Relaxed surfaces of ScZrN2 (P4/mmm)

Miller indices refer to the conventional cell with roughly a = 3.2 Å, c = 4.5 Å. A slab's termination, or an adsorbate's site, needn't be the most stable one. Unless it was free, the lattice is the bulk crystal's, which may come from another functional.

A (110) slab with OH added as an adsorbate (HN16OSc8Zr8), relaxed in RPBE with the first 16 atoms held:
34
Lattice="4.5697 4.5823 0 -4.5697 4.5823 0 0 0 21.8735" pbc="T T F"
N -2.285 4.582 6.244
N 2.285 4.582 6.244
Sc 0 0 6.342
N 0 2.291 6.26
Sc 0 4.582 6.342
N 0 6.873 6.26
Zr -2.285 2.291 6.366
Zr 2.285 2.291 6.366
N 0 0 8.51
N -2.285 2.291 8.478
N 2.285 2.291 8.478
N 0 4.582 8.51
Sc 0 2.291 8.57
Zr -2.285 4.582 8.588
Zr 2.285 4.582 8.588
Sc 0 6.873 8.57
Zr 2.285 2.32 10.803
Sc 0.029 4.582 10.834
Sc 4.543 4.582 10.83
Zr 2.285 6.844 10.803
N 0 2.291 10.869
N -2.284 4.582 10.896
N 2.284 4.582 10.914
N 0.001 6.873 10.869
Sc 0.001 2.291 13.041
Zr -2.285 4.582 12.999
Sc 0.001 6.873 13.041
N -2.284 2.309 13.093
N -4.55 4.582 13.087
N -0.02 4.582 13.089
N -2.284 6.855 13.093
Zr 2.29 4.582 13.333
O 2.287 4.582 15.34
H 1.728 4.574 16.125

A (110) slab with OH added as an adsorbate (HN16OSc8Zr8), relaxed in RPBE with the first 16 atoms held:
34
Lattice="4.5697 4.5823 0 -4.5697 4.5823 0 0 0 21.8735" pbc="T T F"
N -2.285 4.582 6.244
N 2.285 4.582 6.244
Sc 0 0 6.342
N 0 2.291 6.26
Sc 0 4.582 6.342
N 0 6.873 6.26
Zr -2.285 2.291 6.366
Zr 2.285 2.291 6.366
N 0 0 8.51
N -2.285 2.291 8.478
N 2.285 2.291 8.478
N 0 4.582 8.51
Sc 0 2.291 8.57
Zr -2.285 4.582 8.588
Zr 2.285 4.582 8.588
Sc 0 6.873 8.57
Sc 0 0.025 10.837
Zr -2.257 2.291 10.809
N 0 2.291 10.81
Zr 2.258 2.291 10.807
Sc 0 4.557 10.837
N -2.284 4.582 10.91
N 2.285 4.582 10.91
N 0.001 6.873 10.851
Zr -2.284 4.585 13.024
Zr 2.285 4.58 13.024
Sc 0 6.873 13.032
N 0 4.615 13.089
N -2.264 6.873 13.092
N 2.269 6.873 13.101
N 0 9.132 13.089
Sc -0.001 2.291 13.469
O 0.053 2.291 15.405
H -0.433 2.291 16.236
